Relaxed point defects in CsRbSmYS4 (Pmma)

Each is one defect in a periodic cell, named by the atoms that it adds and removes. Nearby atoms may have rearranged, and its site needn't be the most stable one. Unless it was free, the lattice is the bulk crystal's, which may come from another functional.

Rb in place of one Y atom (Cs8Rb9S32Sm8Y7, charge -1, atomic moments summing to 0.6 μB), relaxed in r2SCAN:
64
Lattice="0 8.2417 -7.1339 0 -8.2417 -7.1339 -15.787 0 0" pbc="T T T"
S -1.624 -0.302 -12.053
Cs -11.892 0.036 -11.859
S -6.4 0.002 -11.872
Y -0.002 -2.066 -10.703
Y -7.896 -2.045 -10.701
Y -7.896 2.059 -10.701
Rb -0.002 2.059 -10.703
S -14.31 -4.143 -9.578
S -9.36 -4.12 -9.544
Cs -3.936 -4.097 -9.499
S -9.391 0.002 -9.532
Cs -3.899 0.036 -9.544
S -9.392 4.117 -9.532
Cs -3.899 4.082 -9.544
S -14.168 -0.302 -9.35
S -14.168 4.42 -9.351
Rb -11.812 -6.183 -8.472
S -1.486 -2.052 -8.359
S -6.411 -2.044 -8.359
S -6.411 6.162 -8.358
S -1.486 6.17 -8.359
S -6.404 -6.183 -8.344
S -1.506 -6.183 -8.35
Rb -11.809 -2.198 -8.268
Rb -11.91 2.059 -8.337
S -6.423 2.059 -8.333
Rb -11.809 6.315 -8.268
S -1.648 2.059 -7.998
Sm -15.766 -4.14 -7.154
Sm -7.881 -4.117 -7.133
Sm -7.91 -0.006 -7.138
Sm -0.025 0.015 -7.114
Sm -7.909 4.125 -7.138
Sm -0.025 4.103 -7.114
Sm -7.882 8.235 -7.133
S -14.142 -6.183 -6.272
Rb -3.982 -1.926 -6.002
Rb -3.982 6.044 -6.002
S -9.367 -6.182 -5.936
Rb -3.881 -6.183 -5.934
S -14.303 -2.072 -5.912
S -9.379 -2.08 -5.911
S -14.285 2.059 -5.921
S -9.386 2.059 -5.924
S -14.303 6.189 -5.912
S -9.379 6.197 -5.911
Rb -3.979 2.059 -5.797
S -1.624 -3.821 -4.919
Cs -11.855 -0.026 -4.771
Cs -11.855 4.144 -4.771
Cs -11.892 -4.16 -4.726
S -6.4 -4.125 -4.738
S -6.432 -0.004 -4.726
S -1.482 0.02 -4.692
S -6.432 4.122 -4.726
S -1.482 4.098 -4.691
Y -7.895 -2.079 -3.567
Y -0.002 -2.057 -3.569
Y -7.895 2.059 -3.567
Y -0.002 2.059 -3.569
S -14.31 0.019 -2.444
S -9.36 -0.004 -2.41
Cs -3.936 -0.026 -2.365
Sm -15.766 0.016 -0.02

Sm in place of one S atom (Cs8Rb8S31Sm9Y8, charge +1, atomic moments summing to 2.1 μB), relaxed in r2SCAN:
64
Lattice="0 8.2417 -7.1339 0 -8.2417 -7.1339 -15.787 0 0" pbc="T T T"
Sm -0.021 -0.001 -14.23
Cs -11.391 -0.002 -12.154
S -6.365 -0.001 -11.882
S -1.284 0 -11.639
Sm -14.176 0 -10.883
Y -7.844 -2.072 -10.714
Y -7.844 2.069 -10.714
Y -0.365 -2.457 -10.627
Y -0.366 2.456 -10.627
S -9.337 -0.002 -9.573
Cs -3.997 -4.166 -9.463
S -14.358 -4.15 -9.493
S -9.352 -4.112 -9.543
Cs -3.952 -0.001 -9.501
S -14.358 4.149 -9.493
S -9.352 4.11 -9.543
Cs -3.997 4.164 -9.464
S -6.395 -6.185 -8.363
S -6.395 -2.042 -8.359
S -6.394 2.039 -8.359
S -6.396 6.182 -8.363
S -1.485 -6.205 -8.299
Rb -11.809 -6.143 -8.325
Rb -11.746 -2.103 -8.277
Rb -11.746 2.1 -8.277
Rb -11.808 6.141 -8.325
S -1.486 6.203 -8.3
S -1.541 -2.097 -8.237
S -1.541 2.095 -8.237
Sm -7.855 -4.098 -7.147
Sm -0.012 -4.144 -7.065
Sm -7.903 -0.001 -7.141
Sm -0.028 -0.001 -7.084
Sm -7.855 4.095 -7.147
Sm -0.012 4.144 -7.066
S -9.294 -6.137 -5.955
S -9.293 6.134 -5.955
Rb -3.978 -6.172 -5.933
S -14.314 -2.06 -5.908
S -9.368 -2.068 -5.923
Rb -4.038 -1.984 -5.944
Rb -4.037 1.981 -5.944
S -14.315 2.059 -5.909
S -9.368 2.065 -5.923
Rb -3.978 6.17 -5.934
S -14.366 -6.2 -5.747
S -14.365 6.199 -5.746
S -1.647 -3.9 -4.791
Cs -11.828 -0.001 -4.754
S -1.647 3.899 -4.792
Cs -11.835 -4.132 -4.721
S -6.381 -4.101 -4.734
S -6.436 -0.001 -4.728
S -1.488 -0.001 -4.726
Cs -11.834 4.13 -4.721
S -6.381 4.098 -4.734
Y -7.899 -2.06 -3.572
Y -7.899 2.057 -3.571
Y 0 -1.984 -3.539
Y 0.001 1.983 -3.539
S -9.388 -0.001 -2.378
Cs -3.954 -0.001 -2.399
S -14.28 -0.001 -2.328
Sm -7.824 -0.001 -0.031

Sm in place of one S atom (Cs8Rb8S31Sm9Y8, charge +3, atomic moments summing to 1.1 μB), relaxed in r2SCAN:
64
Lattice="0 8.2417 -7.1339 0 -8.2417 -7.1339 -15.787 0 0" pbc="T T T"
Sm -7.826 0.006 -14.242
Cs -11.623 0.02 -11.892
S -1.658 0.382 -11.892
S -6.373 0.01 -11.822
Y -0.38 2.742 -10.914
Y -0.05 -3.116 -10.823
Y -7.862 -2.056 -10.678
Y -7.864 2.065 -10.671
Sm -15.208 -0.144 -10.571
S -14.337 4.223 -9.581
S -14.11 -4.458 -9.469
S -9.365 -4.112 -9.508
Cs -3.997 -4.064 -9.476
S -9.376 0.002 -9.51
Cs -3.98 -0.028 -9.456
S -9.361 4.116 -9.497
Cs -4.02 4.095 -9.479
S -0.939 -1.852 -8.708
S -1.193 1.872 -8.53
S -1.431 -6.075 -8.361
Rb -11.645 -6.255 -8.259
S -6.398 -6.153 -8.342
S -6.422 -2.044 -8.318
S -6.414 2.044 -8.325
Rb -11.702 2.105 -8.268
Rb -11.696 6.174 -8.308
S -6.375 6.177 -8.326
S -1.473 6.157 -8.318
Rb -11.653 -2.111 -8.245
Sm -15.645 -4.065 -7.179
Sm -0.008 4.041 -7.248
Sm -0.137 -8.191 -7.134
Sm -7.886 -4.111 -7.104
Sm -7.919 0.005 -7.095
Sm -7.864 4.127 -7.107
Sm -15.658 0.027 -6.891
Rb -4.129 -6.072 -5.993
Rb -4.17 1.954 -5.964
S -9.332 -6.187 -5.891
S -14.225 -2.067 -5.87
S -9.373 -2.066 -5.878
Rb -4.198 -1.95 -5.928
S -14.272 2.142 -5.852
S -9.362 2.082 -5.893
S -9.335 6.203 -5.905
Rb -4.034 6.183 -5.917
S -14.417 -6.257 -5.678
S -14.48 6.311 -5.617
S -1.647 -3.679 -5.016
S -1.683 3.684 -4.967
Cs -11.714 4.157 -4.756
Cs -11.758 -4.148 -4.712
S -6.408 -4.097 -4.695
Cs -11.743 0.03 -4.683
S -6.443 0.006 -4.685
S -1.487 -0.031 -4.74
S -6.388 4.119 -4.698
Y -7.895 -2.059 -3.524
Y -15.754 -1.942 -3.512
Y -15.743 1.785 -3.501
Y -7.893 2.072 -3.535
Cs -3.995 0.025 -2.358
S -14.268 -0.056 -2.263
S -9.347 -0.003 -2.343

Sm in place of one S atom (Cs8Rb8S31Sm9Y8, charge +5), loosely relaxed in r2SCAN:
64
Lattice="0 8.2417 -7.1339 0 -8.2417 -7.1339 -15.787 0 0" pbc="T T T"
Sm -7.942 0 -14.255
Sm -15.516 -0.002 -14.18
Cs -11.735 -0.001 -11.894
S -6.41 0 -11.893
S -0.244 -0.002 -11.374
Y -0.075 -2.642 -11.1
Y -0.075 2.639 -11.099
Y -7.887 -2.065 -10.703
Y -7.887 2.065 -10.702
S -14.27 -4.149 -9.685
S -14.271 4.151 -9.686
Cs -4.056 0 -9.647
S -9.337 -4.132 -9.541
Cs -4.025 -4.149 -9.484
S -9.391 0 -9.525
S -9.337 4.133 -9.541
Cs -4.025 4.149 -9.482
Sm -14.92 -0.002 -8.832
S -1.254 -1.82 -8.636
S -1.252 1.821 -8.636
Rb -11.637 -6.169 -8.355
S -6.381 -2.057 -8.363
S -6.381 2.058 -8.363
Rb -11.637 6.169 -8.355
S -6.447 -6.16 -8.305
Rb -11.469 -2.192 -8.301
Rb -11.468 2.192 -8.302
S -6.448 6.159 -8.304
S -1.393 6.2 -8.151
S -1.392 -6.201 -8.147
Sm -15.707 -3.946 -7.303
Sm -15.705 3.949 -7.303
Sm -7.882 -4.112 -7.119
Sm -7.842 0.001 -7.132
Sm -7.882 4.111 -7.119
S -14.363 -1.651 -6.488
Sm -0.766 0.002 -6.457
S -14.36 1.651 -6.494
S -14.222 -5.907 -6.051
S -14.218 5.907 -6.049
S -9.398 -6.167 -5.9
Rb -4.176 -6.104 -5.946
S -9.31 -2.028 -5.914
Rb -4.254 -2.045 -5.897
S -9.312 2.028 -5.913
Rb -4.256 2.045 -5.897
Rb -4.176 6.103 -5.946
S -9.397 6.167 -5.9
S -1.483 -3.682 -4.943
S -1.484 3.678 -4.945
Cs -11.696 -3.969 -4.804
Cs -11.742 0 -4.794
Cs -11.697 3.969 -4.804
S -6.407 -4.123 -4.707
S -6.394 0 -4.676
S -6.407 4.124 -4.707
S -1.746 0.001 -4.153
Y -7.88 -2.049 -3.541
Y -7.881 2.049 -3.541
Y -0.045 -1.955 -3.269
Y -0.047 1.957 -3.266
S -14.218 0.001 -2.36
S -9.373 0 -2.403
Cs -4.15 0 -2.058

Sm in place of one S atom (Cs8Rb8S31Sm9Y8, charge -1, atomic moments summing to 1.3 μB), relaxed in r2SCAN:
64
Lattice="0 8.2417 -7.1339 0 -8.2417 -7.1339 -15.787 0 0" pbc="T T T"
Sm 0.001 0.001 -14.233
Cs -11.383 0 -12.22
S -6.36 0 -11.885
S -1.29 -0.001 -11.68
Sm -14.167 -0.003 -10.951
Y -7.845 -2.065 -10.709
Y -7.845 2.064 -10.71
Y -0.282 -2.408 -10.583
Y -0.28 2.407 -10.583
S -9.342 0 -9.577
S -14.336 -4.2 -9.468
Cs -3.967 -4.162 -9.458
S -9.353 -4.115 -9.548
Cs -3.899 -0.001 -9.49
S -9.354 4.112 -9.548
S -14.334 4.199 -9.467
Cs -3.967 4.159 -9.458
S -6.399 -6.186 -8.363
S -6.386 -2.038 -8.358
S -6.39 2.035 -8.357
S -6.395 6.184 -8.366
S -1.524 -6.212 -8.309
Rb -11.856 -6.149 -8.314
Rb -11.827 -2.117 -8.28
Rb -11.828 2.116 -8.28
Rb -11.856 6.148 -8.314
S -1.522 6.21 -8.306
S -1.575 -2.123 -8.212
S -1.577 2.12 -8.215
Sm -7.846 -4.089 -7.152
Sm -15.778 0.001 -7.172
Sm -7.907 -0.003 -7.155
Sm -7.846 4.091 -7.154
Sm -0.041 -4.171 -7.044
Sm -0.04 4.164 -7.045
S -9.271 -6.121 -5.962
S -9.274 6.118 -5.959
Rb -3.914 -6.185 -5.916
S -14.323 -2.072 -5.896
S -9.37 -2.068 -5.925
Rb -3.988 -1.985 -5.93
Rb -3.988 1.983 -5.93
S -14.321 2.07 -5.894
S -9.367 2.067 -5.928
Rb -3.915 6.183 -5.917
S -14.364 -6.177 -5.774
S -14.368 6.174 -5.776
Cs -11.871 -0.001 -4.78
Cs -11.879 -4.147 -4.713
S -6.376 -4.102 -4.735
S -1.656 -3.95 -4.743
S -6.435 -0.002 -4.734
S -1.515 -0.002 -4.726
S -1.656 3.948 -4.743
Cs -11.88 4.145 -4.713
S -6.377 4.1 -4.735
Y -7.898 -2.06 -3.575
Y -7.897 2.057 -3.576
Y -0.027 -1.99 -3.547
Y -0.028 1.986 -3.548
S -9.397 -0.001 -2.388
Cs -3.934 -0.001 -2.393
S -14.275 -0.001 -2.341
Sm -7.825 -0.003 -0.033

Sm in place of one S atom (Cs8Rb8S31Sm9Y8, charge -3), relaxed in r2SCAN:
64
Lattice="0 8.2417 -7.1339 0 -8.2417 -7.1339 -15.787 0 0" pbc="T T T"
S -6.392 0.007 -11.879
S -1.567 -0.052 -11.85
Cs -11.815 -0.272 -11.727
Y -0.041 2.059 -10.761
Y -7.858 -2.058 -10.711
Y -0.03 -2.067 -10.697
Y -7.899 2.059 -10.722
S -14.297 -4.123 -9.644
S -9.342 -4.106 -9.582
Cs -3.887 -4.114 -9.501
S -14.308 -0.055 -9.5
S -9.341 -0.009 -9.521
Cs -3.887 -0.015 -9.495
S -9.34 4.128 -9.521
Cs -3.887 4.134 -9.495
S -14.308 4.174 -9.5
Rb -11.781 -6.182 -8.739
Rb -11.966 2.059 -8.451
S -6.416 -6.182 -8.355
S -1.541 -6.183 -8.385
S -6.382 2.06 -8.36
Rb -11.981 -2.192 -8.264
S -6.402 -2.075 -8.348
S -1.5 -2.107 -8.325
S -1.543 2.059 -8.306
S -6.402 6.194 -8.348
S -1.501 6.226 -8.325
Rb -11.981 6.31 -8.265
Sm -0.026 -0.036 -7.16
Sm -0.026 4.154 -7.16
Sm -7.915 -8.225 -7.131
Sm -15.703 -8.134 -7.082
Sm -15.703 -4.232 -7.082
Sm -7.915 -4.139 -7.131
Sm -7.863 0.003 -7.148
Sm -7.863 4.116 -7.148
Sm -13.764 -6.182 -5.969
Rb -3.857 -2.074 -5.958
S -14.326 2.059 -5.963
Rb -3.858 6.193 -5.958
S -9.412 -6.182 -5.912
Rb -3.821 -6.183 -5.949
S -14.317 -2.011 -5.889
S -9.337 -2.039 -5.934
S -9.356 2.059 -5.939
Rb -3.88 2.059 -5.933
S -14.316 6.129 -5.889
S -9.337 6.158 -5.934
Cs -11.889 0.024 -4.843
Cs -11.889 4.094 -4.844
S -6.393 -4.129 -4.744
S -1.567 -4.071 -4.716
S -6.369 0.001 -4.746
S -1.535 0.009 -4.748
S -6.37 4.118 -4.745
S -1.536 4.109 -4.748
Cs -11.815 -3.85 -4.594
Y -7.858 -2.064 -3.577
Y -0.03 -2.056 -3.563
Y -7.859 2.059 -3.591
Y -0.016 2.06 -3.54
S -14.298 0 -2.51
S -9.343 -0.016 -2.447
Cs -3.887 -0.009 -2.367

Sm in place of one S atom (Cs8Rb8S31Sm9Y8, charge +2, atomic moments summing to 1.5 μB), loosely relaxed in r2SCAN:
64
Lattice="0 8.2417 -7.1339 0 -8.2417 -7.1339 -15.787 0 0" pbc="T T T"
Cs -11.281 -0.002 -12.089
S -6.37 -0.001 -11.879
S -1.255 -0.001 -11.647
Sm -14.157 -0.001 -11.118
Y -7.833 -2.079 -10.704
Y -7.832 2.076 -10.704
Y -0.405 -2.469 -10.614
Y -0.405 2.468 -10.613
S -9.333 -0.001 -9.551
Cs -4.021 -4.164 -9.463
S -14.368 -4.131 -9.503
S -9.356 -4.107 -9.537
Cs -3.973 -0.001 -9.517
S -14.368 4.13 -9.503
S -9.356 4.104 -9.537
Cs -4.021 4.162 -9.463
S -6.399 -6.18 -8.357
S -6.39 -2.038 -8.353
S -6.39 2.036 -8.353
S -6.399 6.178 -8.357
S -1.48 -6.185 -8.297
Rb -11.782 -6.148 -8.321
Rb -11.723 -2.09 -8.275
Rb -11.723 2.088 -8.275
Rb -11.782 6.146 -8.321
S -1.481 6.183 -8.298
S -1.539 -2.069 -8.241
S -1.538 2.067 -8.241
Sm -7.854 -4.089 -7.146
Sm -0.021 -4.099 -7.085
Sm -7.893 -0.001 -7.125
Sm -7.854 4.086 -7.146
Sm -0.021 4.098 -7.085
Sm -0.089 8.241 -7.132
Sm -0.037 -0.001 -7.041
S -9.287 -6.131 -5.951
S -9.287 6.129 -5.951
Rb -4.014 -6.163 -5.938
S -9.367 -2.063 -5.921
S -14.316 -2.05 -5.907
Rb -4.06 -1.985 -5.94
S -14.316 2.048 -5.907
Rb -4.06 1.983 -5.94
S -9.368 2.06 -5.921
Rb -4.014 6.161 -5.938
S -14.36 -6.167 -5.735
S -14.36 6.165 -5.735
S -1.648 -3.904 -4.796
S -1.648 3.902 -4.796
Cs -11.801 -4.103 -4.722
S -6.385 -4.1 -4.732
Cs -11.811 -0.001 -4.733
S -6.437 -0.001 -4.719
S -1.479 -0.001 -4.72
Cs -11.801 4.101 -4.722
S -6.385 4.098 -4.732
Y -7.901 -2.06 -3.565
Y -7.901 2.057 -3.565
Y -15.78 -1.989 -3.53
Y -15.78 1.987 -3.53
S -9.387 -0.001 -2.372
Cs -3.975 -0.001 -2.397
S -14.296 -0.001 -2.315
Sm -7.818 -0.001 -0.033

Sm in place of one S atom (Cs8Rb8S31Sm9Y8, charge +4, atomic moments summing to 0.8 μB), loosely relaxed in r2SCAN:
64
Lattice="0 8.2417 -7.1339 0 -8.2417 -7.1339 -15.787 0 0" pbc="T T T"
Sm -7.812 0.001 -14.235
S -1.896 0.045 -12.111
Cs -11.643 -0.002 -11.88
S -6.377 0.002 -11.811
Y -0.1 -3.054 -10.817
Y -0.138 3.017 -10.831
Y -7.871 -2.056 -10.668
Sm -15.62 -0.014 -10.685
Y -7.872 2.057 -10.667
S -14.121 -4.39 -9.483
S -9.37 -4.121 -9.502
Cs -4.02 -4.048 -9.495
S -9.404 0 -9.494
Cs -4.024 4.05 -9.495
S -9.369 4.121 -9.5
S -14.15 4.358 -9.498
Cs -4.036 -0.002 -9.431
S -0.967 -1.833 -8.668
S -0.981 1.819 -8.658
S -1.423 -6.06 -8.389
S -1.43 6.065 -8.382
Rb -11.615 -6.246 -8.27
S -6.394 -6.148 -8.335
S -6.426 -2.047 -8.313
S -6.424 2.045 -8.314
Rb -11.623 6.233 -8.278
S -6.39 6.151 -8.331
Rb -11.595 -2.145 -8.246
Rb -11.597 2.142 -8.248
Sm -15.673 -4.08 -7.182
Sm -15.69 4.071 -7.187
Sm -7.882 -4.119 -7.102
Sm -7.915 0.001 -7.088
Sm -7.877 4.12 -7.102
Sm -15.774 -0.004 -6.79
Rb -4.131 -6.05 -5.986
Rb -4.115 6.074 -5.972
S -9.33 -6.206 -5.891
S -9.363 -2.069 -5.88
S -14.227 -2.045 -5.904
Rb -4.222 -1.968 -5.913
S -14.232 2.044 -5.905
Rb -4.219 1.97 -5.914
S -9.362 2.07 -5.882
S -9.329 6.206 -5.894
S -14.503 -6.334 -5.608
S -14.514 6.332 -5.606
S -1.615 -3.653 -5.013
S -1.614 3.654 -5.003
Cs -11.701 -4.155 -4.762
Cs -11.698 4.153 -4.768
S -6.419 -4.11 -4.69
Cs -11.698 0.002 -4.665
S -6.444 0.001 -4.679
S -1.513 -0.005 -4.665
S -6.415 4.114 -4.691
Y -7.891 -2.065 -3.523
Y -15.7 -1.864 -3.495
Y -15.696 1.845 -3.496
Y -7.891 2.067 -3.525
S -14.245 -0.009 -2.261
S -9.329 -0.001 -2.338
Cs -4.029 0.003 -2.307
Sm -0.187 0.003 -0.071

Sm in place of one S atom (Cs8Rb8S31Sm9Y8, charge -2, atomic moments summing to 0.5 μB), relaxed in r2SCAN:
64
Lattice="0 8.2417 -7.1339 0 -8.2417 -7.1339 -15.787 0 0" pbc="T T T"
S -6.408 0.018 -11.882
S -1.518 -0.028 -11.838
Cs -11.812 -0.276 -11.721
Y -7.854 -2.054 -10.712
Y -0.029 -2.071 -10.681
Y -15.758 2.064 -10.744
Y -7.928 2.059 -10.723
S -14.297 -4.146 -9.579
S -9.334 -4.099 -9.593
Cs -3.904 -4.127 -9.489
S -14.309 -0.058 -9.49
S -9.343 -0.013 -9.517
Cs -3.896 0.007 -9.512
S -9.345 4.13 -9.517
Cs -3.904 4.106 -9.515
S -14.31 4.181 -9.484
Rb -11.664 -6.194 -8.874
S -1.542 -6.193 -8.373
Rb -11.944 2.062 -8.44
S -6.412 2.058 -8.368
S -6.428 -6.183 -8.346
S -6.409 -2.077 -8.342
S -1.525 -2.073 -8.325
S -1.526 2.062 -8.321
S -6.409 6.195 -8.341
S -1.525 6.182 -8.34
Rb -11.958 -2.186 -8.241
Rb -11.971 6.316 -8.238
Sm -15.782 -8.204 -7.117
Sm -7.926 -8.227 -7.131
Sm -15.775 -4.174 -7.098
Sm -7.93 -4.139 -7.134
Sm -7.869 0.001 -7.139
Sm -0.036 -0.015 -7.138
Sm -7.869 4.118 -7.142
Sm -0.037 4.131 -7.138
Sm -13.476 -6.156 -6.165
S -9.452 -6.184 -5.927
Rb -3.861 -6.185 -5.936
Rb -3.878 -2.081 -5.936
S -14.336 -2.009 -5.887
S -9.34 -2.043 -5.93
S -14.316 2.062 -5.944
S -9.359 2.061 -5.927
Rb -3.89 2.061 -5.946
S -14.343 6.14 -5.874
S -9.342 6.161 -5.928
Rb -3.871 6.2 -5.938
Cs -11.902 0.01 -4.851
S -6.412 -4.142 -4.751
Cs -11.903 4.113 -4.844
S -1.525 -4.103 -4.71
S -6.37 -0.004 -4.741
S -1.545 0.013 -4.725
S -6.368 4.124 -4.742
S -1.538 4.109 -4.717
Cs -11.823 -3.825 -4.585
Y -7.855 -2.072 -3.578
Y -0.03 -2.051 -3.557
Y -7.844 2.06 -3.598
Y -0.015 2.055 -3.548
S -14.309 0.008 -2.477
S -9.33 -0.025 -2.458
Cs -3.909 -0.002 -2.361

Sm in place of one Cs atom (Cs7Rb8S32Sm9Y8, charge +2), relaxed in r2SCAN:
64
Lattice="0 8.2417 -7.1339 0 -8.2417 -7.1339 -15.787 0 0" pbc="T T T"
Sm -15.669 0.002 -14.265
Sm -11.813 0.001 -11.866
S -6.55 0.003 -11.847
S -1.346 0 -11.848
Y -15.637 -2.045 -10.72
Y -8.039 -2.047 -10.721
Y -15.636 2.045 -10.721
Y -8.039 2.051 -10.719
S -13.919 0 -9.722
S -9.764 0.002 -9.728
S -14.267 -4.149 -9.53
S -9.414 -4.144 -9.529
Cs -3.944 -4.113 -9.522
Cs -3.941 0.001 -9.535
S -14.267 4.149 -9.531
S -9.417 4.147 -9.529
Cs -3.942 4.114 -9.522
Rb -11.844 -6.197 -8.457
Rb -11.844 6.199 -8.457
S -6.53 -2.046 -8.386
S -1.362 -2.049 -8.383
S -6.529 2.049 -8.384
S -1.361 2.049 -8.384
S -6.487 -6.189 -8.288
S -1.409 -6.189 -8.29
S -6.482 6.191 -8.289
S -1.407 6.19 -8.29
Rb -11.844 -2.158 -8.243
Rb -11.844 2.16 -8.243
Sm -15.728 -4.095 -7.16
Sm -7.949 -4.088 -7.162
Sm -15.726 4.096 -7.159
Sm -7.948 4.093 -7.166
Sm -15.745 0.001 -7.084
Sm -7.931 0.001 -7.08
Sm -8.008 8.238 -7.133
Rb -3.941 -2.099 -5.959
Rb -3.939 2.101 -5.959
Rb -3.942 -6.219 -5.916
S -14.301 -2.055 -5.918
S -9.377 -2.052 -5.916
S -14.301 2.055 -5.917
S -9.377 2.057 -5.918
Rb -3.942 6.22 -5.916
S -13.922 -6.364 -5.84
S -9.759 -6.368 -5.837
S -13.93 6.359 -5.844
S -9.767 6.372 -5.834
S -6.505 -4.188 -4.753
S -1.388 -4.19 -4.752
Cs -11.843 0.001 -4.777
S -6.411 0 -4.771
S -1.487 0.001 -4.775
S -6.506 4.191 -4.754
S -1.388 4.189 -4.751
Cs -11.843 -3.972 -4.709
Cs -11.843 3.975 -4.71
Y -15.778 -2.066 -3.56
Y -7.904 -2.068 -3.553
Y -15.778 2.065 -3.558
Y -7.903 2.07 -3.556
S -14.299 -0.001 -2.438
S -9.38 0.002 -2.439
Cs -3.943 0.001 -2.347

Sm in place of one Cs atom (Cs7Rb8S32Sm9Y8, charge +1, atomic moments summing to 0.5 μB), loosely relaxed in r2SCAN:
64
Lattice="0 8.2417 -7.1339 0 -8.2417 -7.1339 -15.787 0 0" pbc="T T T"
Sm -11.816 0.19 -11.959
S -6.504 0.016 -11.853
S -1.386 0.015 -11.853
Y -15.691 -2.053 -10.71
Y -7.988 -2.051 -10.712
Y -15.673 2.058 -10.689
Y -8.004 2.059 -10.69
S -9.603 -0.022 -9.65
S -14.08 -0.022 -9.647
S -14.281 -4.153 -9.533
S -9.396 -4.151 -9.534
Cs -3.944 -4.134 -9.507
Cs -3.944 -0.004 -9.51
Cs -3.944 4.119 -9.515
S -14.288 4.157 -9.516
S -9.39 4.158 -9.516
Rb -11.841 -6.213 -8.475
S -6.485 -2.078 -8.353
S -1.409 -2.08 -8.355
S -6.499 2.066 -8.369
S -1.393 2.066 -8.366
Rb -11.842 6.228 -8.355
S -6.466 -6.195 -8.299
S -1.425 -6.195 -8.297
Rb -11.843 -2.146 -8.28
Rb -11.841 2.112 -8.33
S -6.459 6.192 -8.307
S -1.438 6.192 -8.308
Sm -7.949 -4.121 -7.15
Sm -15.733 -0.004 -7.153
Sm -7.947 0 -7.151
Sm -15.727 -4.121 -7.148
Sm -15.729 4.136 -7.123
Sm -7.951 4.132 -7.122
Sm -15.698 8.229 -7.133
Sm -7.978 8.233 -7.134
Rb -3.944 -2.104 -5.965
Rb -3.946 2.092 -5.97
S -13.995 -6.319 -5.857
S -9.686 -6.317 -5.858
Rb -3.944 -6.218 -5.919
S -14.304 -2.06 -5.927
S -9.375 -2.059 -5.931
S -14.305 2.056 -5.923
S -9.378 2.057 -5.921
Rb -3.945 6.219 -5.911
S -14.085 6.298 -5.845
S -9.598 6.305 -5.844
Cs -11.841 0.002 -4.785
S -6.408 -0.007 -4.781
S -1.484 -0.006 -4.78
S -6.481 -4.182 -4.747
S -1.413 -4.182 -4.748
Cs -11.84 -3.975 -4.67
Cs -11.842 4.035 -4.735
S -6.451 4.152 -4.739
S -1.443 4.151 -4.74
Y -7.891 -2.057 -3.572
Y -0.002 -2.059 -3.571
Y -7.888 2.051 -3.575
Y -0.005 2.052 -3.573
S -14.307 -0.006 -2.44
S -9.373 -0.006 -2.439
Cs -3.945 0.005 -2.371

Sm in place of one Rb atom (Cs8Rb7S32Sm9Y8, charge +2), relaxed in r2SCAN:
64
Lattice="0 8.2417 -7.1339 0 -8.2417 -7.1339 -15.787 0 0" pbc="T T T"
Sm -7.88 -0.004 -14.259
Sm 0 -0.007 -14.239
Cs -11.818 0.011 -12.053
S -6.466 -0.005 -11.818
S -1.397 -0.011 -11.794
Y -15.783 -2.158 -10.752
Y -7.936 -2.085 -10.712
Y -15.69 2.063 -10.715
Y -8.01 2.052 -10.69
Cs -3.965 -4.071 -9.558
S -14.302 -4.133 -9.519
S -9.379 -4.135 -9.518
Cs -3.955 0.043 -9.488
S -9.664 0.115 -9.477
S -9.716 3.95 -9.452
Cs -3.957 4.08 -9.487
S -13.917 0.212 -9.419
S -13.931 3.932 -9.42
S -6.395 -6.182 -8.376
S -6.475 -2.011 -8.368
S -1.386 -2.002 -8.381
S -1.36 2.063 -8.355
S -6.487 6.124 -8.372
S -1.391 6.132 -8.38
Rb -11.819 -6.18 -8.345
S -1.498 -6.18 -8.345
Rb -11.805 -2.151 -8.291
Sm -12.057 2.072 -8.34
S -6.511 2.061 -8.349
Rb -11.807 6.287 -8.291
Sm -15.677 0.013 -7.166
Sm -8.021 0.021 -7.174
Sm -15.686 4.117 -7.164
Sm -8.03 4.093 -7.168
Sm -7.878 -4.119 -7.125
Sm -0.001 -4.108 -7.109
S -13.913 2.072 -6.202
S -9.715 2.055 -6.133
S -14.309 -6.177 -5.953
S -9.362 -6.181 -5.962
Rb -4.002 2.062 -5.961
Rb -3.976 -6.18 -5.894
S -14.3 -2.064 -5.912
S -9.373 -2.079 -5.917
Rb -3.987 -2.046 -5.948
S -14.299 6.189 -5.911
S -9.375 6.2 -5.92
Rb -3.998 6.165 -5.949
Cs -11.82 -4.128 -4.927
S -6.506 0.027 -4.767
S -1.382 0.06 -4.772
S -6.515 4.094 -4.765
S -1.392 4.065 -4.772
S -6.477 -4.118 -4.676
S -1.397 -4.107 -4.663
Cs -11.822 -0.114 -4.658
Cs -11.82 4.24 -4.652
Y -15.776 -1.968 -3.612
Y -7.924 -2.016 -3.59
Y -15.785 2.064 -3.45
Y -7.925 2.062 -3.519
Cs -3.963 -0.051 -2.422
S -14.304 0.02 -2.385
S -9.379 0.012 -2.387
